Relaxed structures: P63/mmc Ti2AlN(0001) on Pm-3m RbCaF3(110)

11 cells of Ti2AlN(0001) on 3 of RbCaF3(110), with [5-4-10] along [1-11]; the film is strained by +2.8% and −3.6% in the plane and +0.3% along its normal. The learned potential PET-MAD placed the film on the substrate, for up to three pairs of terminations. DFT then relaxed up to 6 Å on each side of the interface, with the rest of the substrate held and the rest of the film rigid, and the same atoms of each slab alone.

The interface (22 Al, 18 Ca, 54 F, 22 N, 18 Rb and 44 Ti atoms), relaxed in r2SCAN+rVV10:
178
Lattice="4.4376 6.2758 0 -8.8753 6.2758 0 0 0 44.8" pbc="T T F"
F -2.216 1.978 6.788
F -6.654 8.254 6.788
F -2.216 8.254 6.788
F -4.434 5.999 7.687
F 0.004 5.999 7.687
F -4.434 12.275 7.687
Ca -6.652 6.368 7.81
Ca -2.214 6.368 7.81
Ca 2.224 6.368 7.81
Rb 0.003 3.101 7.894
Rb -4.435 9.377 7.894
Rb 0.003 9.377 7.894
F -2.219 4.557 9.174
F 2.219 4.557 9.174
F -2.219 10.833 9.174
F -6.662 7.575 9.621
F -2.224 7.575 9.621
F 2.213 7.575 9.621
Ca -2.217 3.124 10.911
F -4.436 3.17 10.933
F 0.002 3.17 10.933
Ca -6.654 9.4 10.911
F -4.436 9.446 10.933
Ca -2.217 9.4 10.911
Rb -4.436 6.248 11.005
Rb 0.001 6.248 11.005
Rb -4.437 12.524 11.005
F -2.219 1.569 12.503
F -6.656 4.707 12.503
F -2.219 4.707 12.503
F 2.219 4.707 12.503
F -6.656 7.845 12.503
F -2.219 7.845 12.503
F 0 0 14.072
Rb -4.438 3.138 14.072
Rb 0 3.138 14.072
Ca -6.656 6.276 14.072
F -4.438 6.276 14.072
Ca -2.219 6.276 14.072
F 0 6.276 14.072
Ca 2.219 6.276 14.072
Rb -4.438 9.414 14.072
F -2.219 1.569 15.64
F -6.657 4.707 15.64
F -2.219 4.707 15.64
F 2.219 4.707 15.64
F -6.656 7.845 15.64
F -2.219 7.845 15.64
Rb 0 0 17.209
F -4.438 3.138 17.209
Ca -2.219 3.138 17.209
F 0 3.138 17.209
Ca 2.219 3.138 17.209
Rb -4.438 6.276 17.209
Rb 0 6.276 17.209
F -4.438 9.414 17.209
Ca -2.219 9.414 17.209
F -2.219 1.569 18.778
F -6.656 4.707 18.778
F -2.219 4.707 18.778
F 2.219 4.707 18.778
F -6.656 7.845 18.778
F -2.219 7.845 18.778
Rb -4.42 3.141 20.248
F -8.864 6.274 20.247
F 0.006 6.284 20.25
Rb 0.014 3.145 20.313
Ca -6.644 6.284 20.334
F -4.427 6.272 20.254
Ca -2.212 6.281 20.337
Ca 2.229 6.273 20.324
Rb -4.433 9.419 20.315
F -2.181 1.558 21.912
F -6.617 7.851 21.936
F -6.629 4.832 22.024
F -2.19 4.805 22.02
F 2.232 4.786 21.989
F -2.217 7.83 21.962
F -4.405 3.127 22.967
Rb -0.003 0.081 23.125
F 0.016 3.171 23.091
Rb -0.004 6.358 23.126
F -4.384 9.456 23.08
Rb -4.394 6.32 23.168
Ca -2.217 3.118 23.495
Ca -6.612 9.427 23.522
Ca -2.157 9.452 23.506
F -7.695 5.53 25.429
F -2.37 6.163 25.379
F 0.324 5.022 25.456
Ti -1.012 1.969 26.732
Ti -3.819 3.072 26.715
Ti 1.471 3.665 26.747
Ti -1.403 4.802 26.73
Ti -4.191 5.966 26.723
Ti 1.091 6.548 26.716
Ti -7.003 7.13 26.697
Ti -1.791 7.712 26.719
Ti -4.65 8.808 26.707
Ti -2.15 10.501 26.742
Ti -5.012 11.673 26.726
N 0.129 0.65 27.835
N -0.29 3.503 27.849
N -3.126 4.642 27.843
N -5.935 5.789 27.837
N -0.678 6.355 27.826
N -3.513 7.5 27.841
N -3.917 10.352 27.833
N 2.124 5.216 27.858
N 1.731 8.077 27.875
N -6.329 8.639 27.878
N -1.087 9.204 27.887
Ti 0.793 2.18 29.023
Ti -2.031 3.331 29.03
Ti -4.844 4.466 29.024
Ti 0.391 5.035 29.027
Ti -7.664 5.606 29.021
Ti -2.423 6.175 29.025
Ti 2.819 6.741 29.031
Ti -5.256 7.31 29.024
Ti -0.015 7.875 29.033
Ti -2.842 9.028 29.027
Ti -5.653 10.175 29.03
Al -0.913 2.018 31.271
Al -3.737 3.159 31.271
Al 1.508 3.73 31.271
Al -1.316 4.871 31.271
Al -4.14 6.012 31.271
Al 1.104 6.583 31.271
Al -6.964 7.153 31.271
Al -1.72 7.723 31.271
Al -4.544 8.865 31.271
Al -2.123 10.576 31.271
Al -4.947 11.717 31.271
Ti 0.816 2.196 33.48
Ti -2.008 3.337 33.48
Ti -4.832 4.479 33.48
Ti 0.413 5.049 33.48
Ti -7.656 5.62 33.48
Ti -2.411 6.19 33.48
Ti 2.833 6.761 33.48
Ti -5.235 7.331 33.48
Ti 0.009 7.902 33.48
Ti -2.815 9.043 33.48
Ti -5.639 10.184 33.48
N 0.138 0.67 34.649
N -0.265 3.522 34.649
N -3.089 4.663 34.649
N 2.155 5.234 34.649
N -5.913 5.804 34.649
N -0.669 6.375 34.649
N -3.492 7.516 34.649
N 1.752 8.086 34.649
N -6.316 8.657 34.649
N -1.072 9.228 34.649
N -3.896 10.368 34.649
Ti -0.944 1.994 35.821
Ti -3.768 3.135 35.821
Ti 1.477 3.706 35.821
Ti -1.347 4.847 35.821
Ti -4.171 5.988 35.821
Ti 1.073 6.559 35.821
Ti -6.995 7.129 35.821
Ti -1.751 7.699 35.821
Ti -4.575 8.841 35.821
Ti -2.154 10.552 35.821
Ti -4.978 11.693 35.821
Al 0.775 2.17 38.056
Al -2.049 3.311 38.056
Al -4.873 4.452 38.056
Al 0.371 5.023 38.056
Al -7.697 5.593 38.056
Al -2.453 6.164 38.056
Al 2.792 6.734 38.056
Al -5.277 7.305 38.056
Al -0.032 7.875 38.056
Al -2.856 9.016 38.056
Al -5.68 10.158 38.056

The strained slab of P63/mmc Ti2AlN(0001) alone (22 Al, 22 N and 44 Ti atoms), relaxed in r2SCAN+rVV10:
88
Lattice="4.4376 6.2758 0 -8.8753 6.2758 0 0 0 25.6" pbc="T T F"
Ti -0.948 1.981 7.13
Ti -3.772 3.122 7.13
Ti 1.473 3.693 7.13
Ti -1.351 4.834 7.13
Ti -4.175 5.975 7.13
Ti 1.069 6.545 7.13
Ti -6.999 7.116 7.13
Ti -1.755 7.686 7.13
Ti -4.579 8.827 7.13
Ti -2.158 10.539 7.13
Ti -4.982 11.68 7.13
N 0.13 0.659 8.267
N -0.273 3.512 8.267
N -3.097 4.653 8.267
N 2.148 5.224 8.267
N -5.921 5.794 8.267
N -0.676 6.365 8.267
N -3.5 7.506 8.267
N 1.744 8.076 8.267
N -6.324 8.647 8.267
N -1.08 9.217 8.267
N -3.904 10.358 8.267
Ti 0.803 2.187 9.437
Ti -2.021 3.328 9.437
Ti -4.845 4.469 9.438
Ti 0.399 5.04 9.437
Ti -7.669 5.61 9.437
Ti -2.424 6.181 9.438
Ti 2.82 6.751 9.437
Ti -5.248 7.322 9.438
Ti -0.004 7.892 9.438
Ti -2.828 9.033 9.438
Ti -5.652 10.175 9.438
Al -0.911 2.02 11.681
Al -3.735 3.161 11.681
Al 1.51 3.731 11.681
Al -1.314 4.872 11.681
Al -4.138 6.013 11.681
Al 1.106 6.584 11.681
Al -6.962 7.154 11.681
Al -1.718 7.725 11.681
Al -4.542 8.866 11.681
Al -2.121 10.578 11.681
Al -4.945 11.719 11.681
Ti 0.818 2.198 13.89
Ti -2.006 3.339 13.89
Ti -4.83 4.48 13.89
Ti 0.414 5.05 13.89
Ti -7.654 5.621 13.89
Ti -2.41 6.191 13.89
Ti 2.835 6.762 13.89
Ti -5.234 7.332 13.89
Ti 0.011 7.903 13.89
Ti -2.813 9.044 13.89
Ti -5.637 10.185 13.89
N 0.14 0.671 15.059
N -0.263 3.524 15.059
N -3.087 4.665 15.059
N 2.157 5.235 15.059
N -5.911 5.806 15.059
N -0.667 6.376 15.059
N -3.491 7.517 15.059
N 1.754 8.088 15.059
N -6.315 8.658 15.059
N -1.07 9.229 15.059
N -3.894 10.37 15.059
Ti -0.942 1.996 16.231
Ti -3.766 3.137 16.231
Ti 1.478 3.707 16.231
Ti -1.346 4.848 16.231
Ti -4.17 5.989 16.231
Ti 1.075 6.56 16.231
Ti -6.994 7.13 16.231
Ti -1.749 7.701 16.231
Ti -4.573 8.842 16.231
Ti -2.153 10.553 16.231
Ti -4.976 11.695 16.231
Al 0.776 2.172 18.466
Al -2.048 3.313 18.466
Al -4.872 4.454 18.466
Al 0.373 5.024 18.466
Al -7.695 5.595 18.466
Al -2.451 6.165 18.466
Al 2.793 6.736 18.466
Al -5.275 7.306 18.466
Al -0.031 7.877 18.466
Al -2.854 9.018 18.466
Al -5.678 10.159 18.466

The interface (22 Al, 18 Ca, 54 F, 22 N, 18 Rb and 44 Ti atoms), relaxed in r2SCAN+rVV10:
178
Lattice="4.4376 6.2758 0 -8.8753 6.2758 0 0 0 44.8" pbc="T T F"
F -2.216 1.978 6.823
F -6.654 8.254 6.823
F -2.216 8.254 6.823
F -4.434 5.999 7.722
F 0.004 5.999 7.722
F -4.434 12.275 7.722
Ca -6.652 6.368 7.846
Ca -2.214 6.368 7.846
Ca 2.224 6.368 7.846
Rb 0.003 3.101 7.929
Rb -4.435 9.377 7.929
Rb 0.003 9.377 7.929
F -2.219 4.557 9.21
F 2.219 4.557 9.21
F -2.219 10.833 9.21
F -6.662 7.575 9.657
F -2.224 7.575 9.657
F 2.213 7.575 9.657
Ca -2.217 3.124 10.946
Ca -6.654 9.4 10.946
Ca -2.217 9.4 10.946
F -4.436 3.17 10.968
F 0.002 3.17 10.968
Rb -4.436 6.248 11.04
Rb 0.001 6.248 11.04
F -4.436 9.446 10.968
Rb -4.437 12.524 11.04
F -2.219 1.569 12.538
F -6.656 4.707 12.538
F -2.219 4.707 12.538
F 2.219 4.707 12.538
F -6.656 7.845 12.538
F -2.219 7.845 12.538
F 0 0 14.107
Rb -4.438 3.138 14.107
Rb 0 3.138 14.107
Ca -6.656 6.276 14.107
F -4.438 6.276 14.107
Ca -2.219 6.276 14.107
F 0 6.276 14.107
Ca 2.219 6.276 14.107
Rb -4.438 9.414 14.107
F -2.219 1.569 15.676
F -6.657 4.707 15.676
F -2.219 4.707 15.676
F 2.219 4.707 15.676
F -6.656 7.845 15.676
F -2.219 7.845 15.676
Rb 0 0 17.245
F -4.438 3.138 17.245
Ca -2.219 3.138 17.245
F 0 3.138 17.245
Ca 2.219 3.138 17.245
Rb -4.438 6.276 17.245
Rb 0 6.276 17.245
F -4.438 9.414 17.245
Ca -2.219 9.414 17.245
F -2.219 1.569 18.814
F -6.656 4.707 18.814
F -2.219 4.707 18.814
F 2.219 4.707 18.814
F -6.656 7.845 18.814
F -2.219 7.845 18.814
Rb -4.456 3.151 20.321
F -4.433 6.308 20.279
F 0.003 6.297 20.319
Rb -4.42 9.429 20.349
F -4.427 12.539 20.303
Rb 0.013 3.139 20.363
Ca -6.649 6.278 20.367
Ca -2.217 6.279 20.38
Ca 2.228 6.268 20.366
F 2.227 4.62 21.854
F -6.595 4.665 21.896
F -2.248 4.674 21.939
F -6.674 7.758 22.048
F -2.275 7.79 22.038
F 2.312 7.69 22.075
F -0.004 9.144 23.068
F -0.012 3.186 23.182
Rb 0.018 6.227 23.218
Rb -4.414 6.37 23.185
F -4.408 9.495 23.181
Rb -4.415 12.439 23.242
Ca -2.245 3.095 23.526
Ca 2.217 3.156 23.53
Ca -2.16 9.469 23.555
F 2.045 5.035 24.817
F -6.242 5.207 24.812
F -3.211 4.61 24.902
Al 2.071 5.025 26.629
Al -6.117 5.51 26.598
Al -0.444 3.287 26.723
Al -3.21 4.465 26.679
Al -0.812 6.146 26.741
Al -3.526 7.384 26.721
Al 1.731 7.874 26.711
Al -6.401 8.371 26.67
Al -1.155 8.89 26.743
Al 0.002 0.467 26.755
Al -4.125 10.138 26.758
Ti -4.927 4.277 28.842
Ti 0.72 2.002 28.925
Ti -2.108 3.142 28.924
Ti 0.332 4.848 28.91
Ti -2.497 5.994 28.892
Ti 2.743 6.551 28.906
Ti -5.322 7.123 28.876
Ti -0.07 7.687 28.939
Ti -2.909 8.848 28.945
Ti -5.748 9.977 28.913
Ti -3.297 11.697 28.904
N -1.024 1.812 30.089
N -3.848 2.962 30.083
N 1.401 3.528 30.093
N -1.414 4.673 30.087
N -4.244 5.801 30.067
N 1.008 6.371 30.098
N -7.062 6.949 30.078
N -1.823 7.518 30.091
N -4.658 8.652 30.082
N -2.215 10.379 30.08
N -5.045 11.51 30.091
Ti -3.168 4.485 31.244
Ti -5.984 5.626 31.24
Ti 0.065 0.49 31.257
Ti -0.34 3.343 31.263
Ti 2.081 5.052 31.26
Ti -0.745 6.194 31.264
Ti -3.57 7.333 31.255
Ti 1.68 7.907 31.264
Ti -6.39 8.475 31.258
Ti -1.142 9.053 31.257
Ti -3.973 10.185 31.257
Al 0.784 2.049 33.481
Al -2.04 3.19 33.481
Al -4.864 4.331 33.481
Al 0.38 4.902 33.481
Al -7.688 5.473 33.481
Al -2.444 6.043 33.481
Al 2.801 6.614 33.481
Al -5.268 7.184 33.481
Al -0.023 7.755 33.481
Al -2.847 8.896 33.481
Al -5.671 10.037 33.481
Ti 0.092 0.515 35.704
Ti -0.311 3.368 35.704
Ti -3.135 4.508 35.704
Ti 2.109 5.079 35.704
Ti -5.959 5.65 35.704
Ti -0.715 6.22 35.704
Ti -3.539 7.361 35.704
Ti 1.706 7.932 35.704
Ti -6.363 8.502 35.704
Ti -1.118 9.073 35.704
Ti -3.942 10.214 35.704
N -0.991 1.839 36.865
N -3.815 2.98 36.865
N 1.43 3.551 36.865
N -1.394 4.692 36.865
N -4.218 5.833 36.865
N 1.026 6.403 36.865
N -7.042 6.974 36.865
N -1.798 7.544 36.865
N -4.622 8.685 36.865
N -2.201 10.397 36.865
N -5.025 11.538 36.865
Ti 0.756 2.032 38.026
Ti -2.068 3.173 38.026
Ti -4.892 4.314 38.026
Ti 0.353 4.884 38.026
Ti -2.471 6.025 38.026
Ti 2.773 6.596 38.026
Ti -5.295 7.166 38.026
Ti -0.051 7.737 38.026
Ti -2.874 8.878 38.026
Ti -5.699 10.019 38.026
Ti -3.278 11.731 38.026

The strained slab of P63/mmc Ti2AlN(0001) alone (22 Al, 22 N and 44 Ti atoms), relaxed in r2SCAN+rVV10:
88
Lattice="4.4376 6.2758 0 -8.8753 6.2758 0 0 0 25.6" pbc="T T F"
Al 0.011 0.445 7.125
Al -0.392 3.298 7.125
Al -3.216 4.439 7.125
Al 2.028 5.009 7.125
Al -6.04 5.58 7.125
Al -0.796 6.15 7.125
Al -3.62 7.291 7.125
Al 1.625 7.862 7.125
Al -6.444 8.432 7.125
Al -1.199 9.003 7.125
Al -4.023 10.144 7.125
Ti 0.711 1.991 9.348
Ti -2.113 3.132 9.348
Ti -4.937 4.273 9.348
Ti 0.308 4.844 9.348
Ti -2.516 5.985 9.348
Ti 2.728 6.555 9.348
Ti -5.34 7.126 9.348
Ti -0.096 7.696 9.348
Ti -2.92 8.837 9.348
Ti -5.744 9.979 9.348
Ti -3.323 11.69 9.348
N -1.029 1.808 10.528
N -3.853 2.949 10.528
N 1.391 3.52 10.528
N -1.433 4.66 10.528
N -4.257 5.802 10.528
N 0.988 6.372 10.528
N -7.081 6.943 10.528
N -1.836 7.513 10.528
N -4.66 8.654 10.528
N -2.24 10.366 10.528
N -5.064 11.507 10.528
Ti 0.051 0.483 11.697
Ti -0.353 3.335 11.697
Ti -3.177 4.476 11.697
Ti 2.068 5.047 11.697
Ti -6.001 5.617 11.697
Ti -0.756 6.188 11.697
Ti -3.58 7.329 11.697
Ti 1.664 7.899 11.697
Ti -6.404 8.47 11.697
Ti -1.16 9.04 11.697
Ti -3.983 10.181 11.697
Al 0.763 2.032 13.921
Al -2.062 3.173 13.921
Al -4.885 4.314 13.921
Al 0.359 4.884 13.921
Al -7.709 5.455 13.921
Al -2.465 6.025 13.921
Al 2.78 6.596 13.921
Al -5.289 7.166 13.921
Al -0.044 7.737 13.921
Al -2.868 8.878 13.921
Al -5.692 10.019 13.921
Ti 0.071 0.497 16.143
Ti -0.333 3.35 16.143
Ti -3.157 4.491 16.143
Ti 2.088 5.062 16.143
Ti -5.981 5.632 16.143
Ti -0.736 6.203 16.143
Ti -3.56 7.344 16.143
Ti 1.685 7.914 16.143
Ti -6.384 8.485 16.143
Ti -1.14 9.055 16.143
Ti -3.963 10.196 16.143
N -1.012 1.821 17.305
N -3.836 2.962 17.305
N 1.408 3.533 17.305
N -1.416 4.674 17.305
N -4.24 5.815 17.305
N 1.005 6.386 17.305
N -7.064 6.956 17.305
N -1.819 7.527 17.305
N -4.643 8.668 17.305
N -2.223 10.379 17.305
N -5.046 11.52 17.305
Ti 0.735 2.014 18.465
Ti -2.089 3.155 18.465
Ti -4.913 4.296 18.465
Ti 0.332 4.867 18.465
Ti -2.492 6.008 18.465
Ti 2.752 6.578 18.465
Ti -5.316 7.149 18.465
Ti -0.072 7.719 18.465
Ti -2.896 8.86 18.465
Ti -5.72 10.001 18.465
Ti -3.299 11.713 18.465
